Relaxed structures from a DFT study of In on Al's site in Al7BN8 (Cm)

They can include metastable forms and reference structures, such as a clean host or a free molecule. Learned potentials proposed many of the starting structures, and made any amorphous part.

A periodic cell (Al41B6InN48, charge +1, net moment 1 μB), relaxed in DD-RSH-CAM:
96
Lattice="9.7657 0 0.0055 4.8829 -9.1373 0.0027 -0.0177 0 -10.5579" pbc="T T T"
Al 5.045 -6.113 -10.547
N 8.007 -3.081 -10.549
Al 9.891 -3.097 -10.523
Al 9.859 -6.118 -10.429
N 8.12 -6.092 -9.773
N 10.554 -7.657 -9.696
Al 12.397 -7.624 -9.682
Al 2.477 -1.614 -9.699
Al 7.354 -1.569 -9.655
N 5.268 -7.691 -9.607
Al 2.533 -4.639 -9.628
N 5.501 -4.561 -9.649
N 10.45 -4.582 -9.586
N 5.483 -1.589 -9.635
N 10.366 -1.534 -9.641
Al 7.356 -4.433 -9.49
In 7.322 -8.012 -9.175
N 8.535 -6.489 -8.305
Al 10.127 -7.445 -7.935
Al 4.967 -4.558 -7.857
Al 9.773 -1.596 -7.867
Al 4.914 -1.482 -7.868
Al 4.874 -7.619 -7.801
N 12.771 -7.472 -7.753
N 3.091 -4.721 -7.783
Al 9.772 -4.618 -7.845
N 7.871 -1.561 -7.804
N 2.975 -1.489 -7.798
N 7.843 -4.144 -7.703
N 10.345 -9.055 -7.041
Al 12.211 -9.107 -6.969
N 5.585 -6.105 -7.02
Al 7.398 -5.804 -7.016
Al 2.457 -3.139 -6.974
N 10.39 -3.081 -6.985
N 5.656 -2.984 -7.002
B 7.298 -2.925 -6.99
N 0.75 -0.093 -6.986
B 12.266 -6.05 -6.937
N 10.725 -6.014 -6.932
B 2.293 -0.339 -6.901
N 2.931 -0.069 -5.467
N 12.783 -6.091 -5.36
N 7.837 -2.986 -5.365
Al 9.73 -9.133 -5.313
Al 4.891 -6.093 -5.288
N 8.015 -6.086 -5.321
Al 9.903 -6.086 -5.258
N 3.095 -3.072 -5.251
Al 4.968 -3.034 -5.265
Al 9.735 -3.049 -5.273
N 12.838 -9.134 -5.241
Al 0.053 -0.04 -5.236
Al 7.339 -7.616 -4.509
N 5.478 -7.615 -4.389
N 10.338 -7.64 -4.36
Al 12.231 -7.64 -4.362
Al 2.471 -4.554 -4.361
N 5.494 -4.589 -4.379
Al 7.364 -4.565 -4.44
N 5.447 -1.485 -4.373
N 10.351 -4.552 -4.335
Al 2.459 -1.603 -4.35
N 10.354 -1.562 -4.34
Al 7.329 -1.479 -4.344
Al 4.92 -7.677 -2.61
Al 9.832 -7.607 -2.579
N 7.871 -7.461 -2.608
N 7.876 -4.781 -2.57
Al 9.832 -4.619 -2.567
Al 4.919 -4.55 -2.61
Al 4.929 -1.545 -2.592
Al 9.826 -1.546 -2.569
N 12.782 -7.756 -2.525
N 3.013 -4.467 -2.527
N 3.017 -1.675 -2.532
N 7.905 -1.427 -2.521
B 7.202 -6.124 -2.242
N 5.753 -6.119 -1.814
N 5.699 -0.02 -1.769
N 10.377 -6.112 -1.661
Al 12.24 -6.113 -1.69
B 2.446 -3.095 -1.721
N 5.531 -3.065 -1.738
Al 7.358 -3.075 -1.704
N 10.571 -3.082 -1.728
N 0.654 -0.018 -1.726
Al 2.484 -0.021 -1.717
B 7.328 -0.04 -1.729
N 2.996 -3.114 -0.154
N 7.866 -0.066 -0.175
N 12.955 -6.096 -0.009
Al 4.886 -3.069 -0.017
N 3.221 -0.162 -0.048
Al 9.733 -0.069 -0.022
Al 5.088 -0.035 0.002

A periodic cell (Al41B6InN48), relaxed in DD-RSH-CAM:
96
Lattice="9.7657 0 0.0055 4.8829 -9.1373 0.0027 -0.0177 0 -10.5579" pbc="T T T"
Al 5.054 -0.03 -10.552
Al 4.943 -6.076 -10.547
N 12.843 -6.084 -10.543
N 8.017 -3.019 -10.538
Al 9.891 -3.041 -10.535
Al 7.372 -4.502 -9.66
Al 2.498 -1.535 -9.659
N 5.28 -7.637 -9.63
In 7.384 -7.637 -9.621
N 10.343 -7.591 -9.63
Al 12.253 -7.582 -9.641
Al 2.477 -4.604 -9.644
N 5.489 -4.554 -9.639
N 10.37 -4.584 -9.628
N 5.505 -1.569 -9.626
Al 7.372 -1.556 -9.636
N 10.381 -1.49 -9.638
Al 4.957 -4.588 -7.858
Al 9.836 -4.557 -7.853
Al 4.956 -1.522 -7.855
Al 9.854 -1.529 -7.854
Al 4.897 -7.602 -7.829
Al 9.877 -7.636 -7.816
N 12.758 -7.486 -7.773
N 3.037 -4.705 -7.802
N 7.918 -4.455 -7.802
N 7.931 -1.652 -7.797
N 3.041 -1.403 -7.802
N 7.978 -7.766 -7.597
N 5.71 -9.127 -7.005
N 5.542 -6.099 -6.992
N 10.59 -6.082 -6.999
B 12.208 -6.096 -6.983
Al 2.502 -3.052 -6.989
N 5.713 -3.054 -7.014
B 7.337 -3.047 -6.993
N 10.429 -3.046 -6.995
N 5.553 -0.026 -6.979
Al 7.382 -0.017 -6.967
B 7.353 -9.123 -6.938
Al 7.382 -6.086 -6.935
N 12.746 -6.097 -5.396
N 7.863 -3.046 -5.411
N 2.977 -0.023 -5.363
Al 4.879 -6.094 -5.273
N 3.137 -3.056 -5.268
Al 5.013 -3.05 -5.261
Al 9.762 -3.048 -5.283
Al 0.136 -0.002 -5.251
Al 4.877 -0.011 -5.269
N 8.017 -6.079 -5.221
Al 9.893 -6.09 -5.245
N 8.024 -0.003 -5.249
Al 12.262 -7.652 -4.363
N 5.5 -7.59 -4.353
Al 7.381 -7.582 -4.351
N 10.38 -7.644 -4.36
N 5.493 -4.594 -4.359
Al 7.372 -4.587 -4.366
Al 2.498 -4.54 -4.375
N 10.385 -4.54 -4.36
Al 2.49 -1.581 -4.369
N 10.376 -1.555 -4.356
N 5.503 -1.508 -4.357
Al 7.382 -1.492 -4.367
Al 4.97 -7.625 -2.574
Al 9.843 -7.607 -2.581
Al 4.962 -4.553 -2.58
Al 9.842 -4.577 -2.587
Al 4.959 -1.544 -2.584
Al 9.847 -1.515 -2.578
N 12.815 -7.745 -2.519
N 7.927 -7.491 -2.514
N 7.923 -4.668 -2.544
N 3.045 -4.446 -2.53
N 3.04 -1.685 -2.545
N 7.93 -1.392 -2.524
N 5.726 -0.004 -1.757
N 5.71 -6.083 -1.729
N 10.437 -6.091 -1.738
Al 12.268 -6.093 -1.717
B 7.355 -6.042 -1.73
B 2.463 -3.062 -1.733
N 10.598 -3.05 -1.734
N 5.552 -3.045 -1.712
Al 7.391 -3.033 -1.702
N 0.67 -0.003 -1.713
Al 2.512 -0.034 -1.738
B 7.338 -0.006 -1.734
N 7.923 -5.944 -0.231
N 2.99 -3.08 -0.131
N 3.222 -0.155 -0.07
N 7.835 -0.008 -0.132
Al 9.801 -6.067 -0.02
Al 4.887 -3.052 0.001
Al 9.723 -0.019 -0.01

A periodic cell (Al41B6InN48, charge -1, net moment 1 μB), relaxed in DD-RSH-CAM:
96
Lattice="9.7657 0 0.0055 4.8829 -9.1373 0.0027 -0.0177 0 -10.5579" pbc="T T T"
Al 4.884 -3.054 -10.55
Al 4.964 -6.076 -10.55
N 12.858 -6.079 -10.54
N 8.016 -3.037 -10.526
Al 9.89 -3.042 -10.528
Al 5.046 -0.021 -10.543
N 5.292 -7.639 -9.632
N 10.373 -7.598 -9.631
Al 12.271 -7.583 -9.638
In 7.421 -7.534 -9.565
Al 2.486 -4.599 -9.638
N 5.502 -4.555 -9.638
Al 7.407 -4.566 -9.626
N 10.38 -4.578 -9.626
N 5.507 -1.564 -9.625
Al 7.378 -1.562 -9.631
Al 2.506 -1.511 -9.647
N 10.387 -1.492 -9.634
Al 4.979 -4.584 -7.857
Al 9.809 -4.567 -7.855
Al 4.92 -7.606 -7.829
Al 9.847 -7.625 -7.822
N 12.777 -7.476 -7.766
N 3.051 -4.71 -7.796
N 7.936 -1.612 -7.797
Al 4.958 -1.515 -7.849
Al 9.853 -1.533 -7.849
N 3.047 -1.436 -7.792
N 7.903 -4.326 -7.739
N 7.977 -7.877 -7.522
Al 12.269 -9.135 -6.961
N 5.562 -6.099 -6.998
Al 7.423 -6.091 -7.028
N 10.606 -6.083 -6.997
B 12.222 -6.096 -6.989
Al 2.505 -3.067 -6.983
N 10.432 -3.054 -6.992
N 5.706 -3.037 -7.005
B 7.351 -3.025 -6.986
N 0.822 -0.008 -6.993
N 5.56 -0.016 -6.976
B 2.481 -0.02 -6.91
N 12.763 -6.095 -5.389
N 7.868 -3.015 -5.394
Al 4.898 -6.093 -5.283
N 8.018 -6.075 -5.262
Al 9.892 -6.09 -5.254
N 3.135 -3.059 -5.255
Al 5.011 -3.041 -5.26
Al 9.764 -3.048 -5.28
N 2.98 -0.054 -5.326
Al 4.879 -0.009 -5.268
N 12.906 -9.134 -5.236
Al 0.134 -0.008 -5.246
N 5.506 -7.591 -4.36
Al 7.389 -7.582 -4.38
N 10.387 -7.639 -4.36
Al 12.268 -7.644 -4.359
N 5.497 -4.588 -4.368
Al 7.377 -4.579 -4.404
Al 2.504 -4.546 -4.37
N 10.393 -4.543 -4.361
Al 7.383 -1.485 -4.353
Al 2.49 -1.59 -4.343
N 10.376 -1.559 -4.343
N 5.503 -1.504 -4.346
Al 4.976 -7.621 -2.581
Al 9.846 -7.601 -2.582
N 7.933 -7.492 -2.552
Al 4.967 -4.55 -2.588
N 7.927 -4.646 -2.594
Al 9.844 -4.577 -2.588
Al 4.962 -1.54 -2.573
Al 9.848 -1.513 -2.567
N 12.821 -7.741 -2.517
N 3.05 -4.442 -2.526
N 3.043 -1.681 -2.519
N 7.931 -1.387 -2.51
N 5.705 -6.079 -1.751
B 7.368 -6.027 -1.779
N 5.559 -9.135 -1.712
N 10.445 -6.088 -1.732
Al 12.274 -6.09 -1.71
B 2.472 -3.051 -1.717
N 5.558 -3.046 -1.711
Al 7.398 -3.044 -1.696
N 10.6 -3.049 -1.728
Al 2.519 -0.009 -1.722
N 5.726 -0.001 -1.75
B 7.346 -0.009 -1.721
N 7.93 -5.923 -0.354
N 3 -3.068 -0.125
N 7.85 -0.012 -0.134
Al 9.782 -6.069 -0.004
N 3.211 -0.105 -0.043
Al 9.743 -0.015 -0.005

A periodic cell (Al41B6InN48, charge -2), relaxed in DD-RSH-CAM:
96
Lattice="9.7657 0 0.0055 4.8829 -9.1373 0.0027 -0.0177 0 -10.5579" pbc="T T T"
Al 4.981 -6.078 -10.554
Al 9.733 -6.07 -10.537
N 12.87 -6.08 -10.538
Al 4.894 -3.06 -10.545
N 8.015 -3.057 -10.517
Al 9.888 -3.047 -10.522
Al 5.042 -0.017 -10.537
N 5.302 -7.642 -9.635
N 10.394 -7.608 -9.635
Al 12.28 -7.585 -9.632
Al 2.494 -4.6 -9.632
N 5.511 -4.559 -9.639
Al 7.439 -4.633 -9.588
N 10.398 -4.571 -9.63
N 5.506 -1.563 -9.624
Al 7.379 -1.573 -9.627
Al 2.508 -1.501 -9.641
N 10.387 -1.495 -9.632
In 7.445 -7.47 -9.531
Al 5.002 -4.579 -7.854
Al 9.759 -4.601 -7.87
Al 4.942 -7.612 -7.828
Al 9.795 -7.596 -7.836
N 12.795 -7.47 -7.762
N 3.066 -4.715 -7.792
N 7.93 -1.575 -7.795
N 3.041 -1.469 -7.787
Al 4.949 -1.503 -7.846
Al 9.843 -1.546 -7.845
N 7.873 -4.23 -7.699
N 7.949 -7.962 -7.488
Al 7.463 -6.091 -7.123
N 10.434 -9.134 -6.977
Al 12.261 -9.111 -6.961
N 5.58 -6.1 -7.005
N 10.631 -6.085 -6.992
B 12.232 -6.096 -6.991
Al 2.495 -3.089 -6.982
N 10.422 -3.075 -6.997
N 5.69 -3.011 -6.995
B 7.346 -2.982 -6.975
N 0.809 -0.035 -6.98
B 2.476 -0.061 -6.889
N 12.776 -6.096 -5.381
N 7.865 -2.987 -5.38
Al 4.912 -6.093 -5.296
N 8.021 -6.074 -5.301
Al 9.892 -6.09 -5.266
Al 9.76 -3.053 -5.284
Al 5.001 -3.033 -5.259
N 2.977 -0.08 -5.299
Al 4.874 -0.005 -5.271
N 12.897 -9.129 -5.229
N 3.125 -3.064 -5.247
Al 0.125 -0.015 -5.243
N 5.507 -7.595 -4.369
Al 7.392 -7.582 -4.412
N 10.388 -7.636 -4.359
Al 12.268 -7.637 -4.355
Al 2.504 -4.553 -4.366
N 5.497 -4.583 -4.378
Al 7.379 -4.574 -4.441
N 10.395 -4.548 -4.36
Al 2.484 -1.6 -4.325
N 10.369 -1.566 -4.335
N 5.498 -1.499 -4.339
Al 7.377 -1.478 -4.341
Al 4.976 -7.62 -2.589
Al 9.844 -7.596 -2.581
N 7.933 -7.497 -2.586
N 7.927 -4.631 -2.637
Al 9.841 -4.581 -2.588
Al 4.966 -4.55 -2.597
Al 4.96 -1.539 -2.566
Al 9.845 -1.516 -2.56
N 12.821 -7.741 -2.514
N 3.05 -4.442 -2.523
N 3.041 -1.682 -2.505
N 7.929 -1.387 -2.499
N 5.696 -6.078 -1.774
B 7.374 -6.02 -1.821
N 5.56 -9.134 -1.716
Al 7.405 -9.131 -1.714
N 10.444 -6.088 -1.723
Al 12.272 -6.089 -1.7
Al 7.402 -3.059 -1.69
B 2.475 -3.048 -1.706
N 5.559 -3.048 -1.712
N 10.6 -3.049 -1.724
N 5.725 -0.001 -1.746
B 7.35 -0.013 -1.711
N 7.919 -5.922 -0.435
N 3.008 -3.063 -0.123
N 7.859 -0.018 -0.134
N 3.205 -0.083 -0.032
Al 9.754 -0.014 -0.001

A periodic cell (Al41B6InN48, charge +1, net moment 1 μB), relaxed in DD-RSH-CAM:
96
Lattice="9.7657 0 0.0055 4.8829 -9.1373 0.0027 -0.0177 0 -10.5579" pbc="T T T"
N 12.843 -6.091 -10.542
N 8.018 -3.038 -10.529
Al 9.898 -3.045 -10.537
Al 2.496 -1.552 -9.659
N 5.307 -7.62 -9.637
N 10.331 -7.598 -9.622
Al 12.25 -7.586 -9.633
Al 2.485 -4.605 -9.637
N 5.478 -4.557 -9.631
N 10.37 -4.59 -9.627
Al 7.334 -4.461 -9.599
N 5.504 -1.573 -9.628
Al 7.372 -1.553 -9.629
N 10.378 -1.487 -9.64
In 7.375 -7.728 -9.534
Al 4.958 -1.52 -7.853
Al 9.853 -1.531 -7.852
Al 4.892 -7.595 -7.818
Al 9.893 -7.631 -7.797
N 12.76 -7.49 -7.778
N 3.032 -4.704 -7.798
Al 4.946 -4.589 -7.845
Al 9.839 -4.558 -7.847
N 7.92 -4.458 -7.793
N 7.93 -1.658 -7.795
N 3.04 -1.396 -7.807
N 7.997 -7.753 -7.559
N 5.714 -9.124 -7.011
N 5.542 -6.098 -6.987
N 10.594 -6.079 -6.993
B 12.208 -6.089 -6.976
N 5.714 -3.054 -7.016
Al 2.499 -3.049 -6.985
B 7.332 -3.036 -6.982
N 10.428 -3.045 -6.996
N 5.557 -0.027 -6.978
Al 7.384 -0.021 -6.964
B 7.351 -9.136 -6.918
Al 7.379 -6.074 -6.918
N 12.745 -6.097 -5.396
N 7.863 -3.041 -5.407
N 2.978 -0.028 -5.363
Al 4.875 -6.095 -5.269
N 3.14 -3.055 -5.268
Al 5.014 -3.048 -5.26
Al 9.762 -3.047 -5.282
Al 0.134 -0.006 -5.253
Al 4.882 -0.015 -5.268
N 8.018 -6.078 -5.212
Al 9.895 -6.089 -5.237
N 8.026 -0.005 -5.249
Al 12.259 -7.655 -4.369
N 5.498 -7.593 -4.357
Al 7.375 -7.585 -4.364
N 10.377 -7.646 -4.359
N 5.494 -4.593 -4.358
Al 7.367 -4.584 -4.377
Al 2.496 -4.538 -4.379
N 10.383 -4.538 -4.355
Al 2.487 -1.586 -4.367
N 10.375 -1.556 -4.354
N 5.502 -1.509 -4.356
Al 7.38 -1.49 -4.364
Al 4.959 -7.638 -2.585
Al 9.844 -7.609 -2.586
Al 9.855 -4.578 -2.585
Al 4.955 -4.55 -2.587
Al 4.958 -1.547 -2.587
Al 9.844 -1.519 -2.579
N 12.811 -7.753 -2.521
N 7.916 -7.484 -2.52
N 7.925 -4.682 -2.532
N 3.042 -4.446 -2.53
N 3.039 -1.682 -2.539
N 7.927 -1.4 -2.516
B 7.327 -6.073 -1.809
N 5.725 -0.005 -1.76
N 5.708 -6.093 -1.746
N 10.446 -6.097 -1.74
Al 12.278 -6.099 -1.726
B 2.462 -3.062 -1.738
N 10.598 -3.053 -1.734
N 5.55 -3.049 -1.712
Al 7.385 -3.036 -1.694
N 0.666 -0.006 -1.715
Al 2.502 -0.034 -1.746
B 7.336 -0.009 -1.743
N 7.938 -5.895 -0.306
N 2.99 -3.083 -0.132
N 3.228 -0.147 -0.078
N 7.834 -0.007 -0.125
Al 4.959 -6.068 -0.001
Al 9.878 -6.082 -0.017
Al 4.884 -3.052 -0.003
Al 5.086 -0.037 0
Al 9.723 -0.02 -0.019

A periodic cell (Al41B6InN48, charge +4), relaxed in DD-RSH-CAM:
96
Lattice="9.7657 0 0.0055 4.8829 -9.1373 0.0027 -0.0177 0 -10.5579" pbc="T T T"
Al 12.281 -7.646 -9.879
N 5.26 -7.591 -9.687
In 7.331 -7.587 -9.661
N 10.36 -7.556 -9.664
Al 2.468 -4.605 -9.657
Al 7.361 -4.474 -9.695
Al 2.511 -1.541 -9.658
Al 7.354 -1.546 -9.713
N 10.379 -4.564 -9.617
N 5.474 -4.528 -9.639
N 5.504 -1.542 -9.637
N 10.394 -1.458 -9.611
N 12.625 -7.813 -8.034
Al 4.622 -7.401 -8.001
Al 9.706 -1.706 -7.959
Al 10.74 -7.525 -7.871
Al 4.933 -4.506 -7.881
Al 9.832 -4.532 -7.872
Al 5.074 -1.513 -7.863
N 7.935 -4.418 -7.847
N 7.876 -1.738 -7.809
N 3.026 -4.673 -7.734
N 3.153 -1.481 -7.717
N 6.753 -8.653 -7.361
N 5.555 -8.852 -7.114
N 10.424 -9.102 -6.984
N 5.46 -6.066 -7.039
N 5.733 -3.047 -6.995
B 7.333 -3.024 -6.979
N 10.442 -3.008 -6.984
Al 7.399 -0.152 -6.976
N 10.672 -5.933 -6.926
Al 2.505 -3.058 -6.917
Al 7.211 -5.721 -6.837
B 12.14 -5.642 -6.735
B 2.835 -0.439 -6.735
N 12.744 -6.019 -5.395
N 7.879 -3.062 -5.426
Al 4.869 -6.072 -5.266
N 8.007 -6.118 -5.294
Al 9.77 -3.045 -5.26
N 3.083 -0.111 -5.344
N 8.007 -0.001 -5.271
Al 9.88 -6.077 -5.219
N 3.147 -3.061 -5.223
Al 5.028 -3.05 -5.237
Al 4.991 -0.01 -5.238
Al 0.056 -0.021 -5.126
N 5.52 -7.595 -4.407
Al 7.398 -7.597 -4.352
N 10.383 -7.619 -4.363
Al 12.25 -7.629 -4.364
N 5.526 -4.602 -4.372
Al 7.387 -1.517 -4.355
N 10.418 -1.548 -4.36
Al 7.396 -4.589 -4.327
Al 2.486 -4.498 -4.286
N 10.375 -4.53 -4.343
Al 2.528 -1.626 -4.272
N 5.53 -1.517 -4.349
N 12.838 -7.719 -2.561
Al 4.987 -7.612 -2.583
Al 9.859 -7.597 -2.572
Al 9.852 -4.571 -2.563
Al 4.984 -4.536 -2.586
Al 4.989 -1.537 -2.568
Al 9.862 -1.514 -2.565
N 7.951 -1.4 -2.557
N 7.94 -7.492 -2.53
N 7.939 -4.69 -2.536
N 3.068 -4.415 -2.501
N 3.069 -1.675 -2.485
N 10.617 -9.133 -1.759
N 5.736 -6.072 -1.763
B 7.354 -6.036 -1.759
B 7.354 -0.041 -1.775
N 5.577 -9.131 -1.728
N 10.452 -6.083 -1.735
Al 12.279 -6.07 -1.742
B 2.48 -3.049 -1.711
N 5.575 -3.041 -1.711
Al 7.407 -3.033 -1.716
N 10.622 -3.037 -1.732
Al 2.529 -0.02 -1.72
N 7.932 -5.923 -0.221
N 7.861 -0.052 -0.247
N 2.995 -3.068 -0.094
N 12.879 -6.06 -0.009
Al 4.969 -6.022 -0.05
Al 9.808 -6.041 -0.026
Al 4.888 -3.03 -0.015
N 8.059 -3.007 0.004
Al 9.927 -3.035 0.003
N 3.207 -0.116 -0.001
Al 5.06 -0.003 0.004
Al 9.735 -0.008 -0.049

A periodic cell (Al41B6InN48, charge +3, net moment 1 μB), relaxed in DD-RSH-CAM:
96
Lattice="9.7657 0 0.0055 4.8829 -9.1373 0.0027 -0.0177 0 -10.5579" pbc="T T T"
N 8.008 -3.095 -10.535
Al 9.89 -3.086 -10.542
Al 9.957 -6.133 -10.447
N 10.529 -7.672 -9.674
Al 12.375 -7.633 -9.679
Al 2.488 -1.639 -9.715
N 10.382 -1.514 -9.654
N 5.218 -7.677 -9.623
Al 2.525 -4.632 -9.637
N 5.515 -4.586 -9.64
N 10.429 -4.573 -9.589
N 5.478 -1.603 -9.624
Al 7.353 -1.572 -9.649
N 8.254 -6.065 -9.544
In 7.202 -8.046 -9.413
Al 7.346 -4.39 -9.438
N 8.344 -6.719 -8.292
Al 10.113 -7.488 -7.916
Al 4.946 -4.555 -7.854
Al 9.796 -1.553 -7.885
Al 4.95 -1.485 -7.853
Al 4.851 -7.578 -7.796
N 12.753 -7.464 -7.759
N 3.065 -4.697 -7.799
Al 9.84 -4.507 -7.824
N 7.897 -1.565 -7.803
N 2.984 -1.383 -7.776
N 7.904 -4.183 -7.677
N 10.355 -9.066 -7.022
Al 12.217 -9.114 -6.964
N 5.564 -6.089 -7.014
N 10.656 -6.001 -6.974
B 12.236 -6.049 -6.952
Al 7.365 -5.8 -6.967
Al 2.484 -3.117 -6.962
N 5.679 -3.002 -7.005
N 10.427 -3.007 -6.973
B 7.334 -2.946 -6.954
N 0.853 -0.034 -7.015
B 2.287 -0.453 -6.77
N 2.933 -0.087 -5.452
N 12.749 -6.09 -5.391
N 7.844 -2.993 -5.368
N 12.858 -9.136 -5.25
Al 4.867 -6.086 -5.282
N 8.002 -6.098 -5.302
Al 9.887 -6.086 -5.26
N 3.113 -3.073 -5.254
Al 4.988 -3.041 -5.26
Al 9.74 -3.036 -5.263
Al 4.862 -0.009 -5.296
Al 0.066 -0.019 -5.231
Al 7.33 -7.615 -4.486
N 5.473 -7.603 -4.388
N 10.333 -7.641 -4.368
Al 12.226 -7.645 -4.373
Al 2.466 -4.557 -4.37
N 5.493 -4.595 -4.376
Al 7.363 -4.569 -4.423
N 5.461 -1.493 -4.371
N 10.346 -4.549 -4.348
Al 2.464 -1.634 -4.325
Al 7.34 -1.48 -4.344
N 10.364 -1.549 -4.347
Al 4.914 -7.68 -2.614
Al 9.829 -7.616 -2.588
N 7.866 -7.47 -2.596
N 7.874 -4.789 -2.56
Al 9.828 -4.62 -2.576
Al 4.918 -4.548 -2.614
Al 4.942 -1.558 -2.594
Al 9.821 -1.548 -2.577
N 12.778 -7.764 -2.533
N 3.009 -4.471 -2.534
N 3.025 -1.697 -2.531
N 7.905 -1.432 -2.517
B 7.194 -6.127 -2.242
N 5.746 -6.125 -1.803
Al 2.48 -0.05 -1.759
N 5.698 -0.025 -1.778
N 10.372 -6.118 -1.671
Al 12.238 -6.12 -1.716
B 2.445 -3.108 -1.739
N 5.533 -3.073 -1.73
Al 7.357 -3.083 -1.7
N 10.573 -3.084 -1.736
N 0.653 -0.021 -1.728
B 7.316 -0.046 -1.748
N 7.838 -0.07 -0.172
N 3.002 -3.129 -0.15
N 3.243 -0.197 -0.085
Al 9.686 -0.084 -0.055
Al 5.002 -6.089 -0.017
N 12.911 -6.101 -0.011
Al 4.895 -3.082 -0.017
Al 5.119 -0.054 -0.008
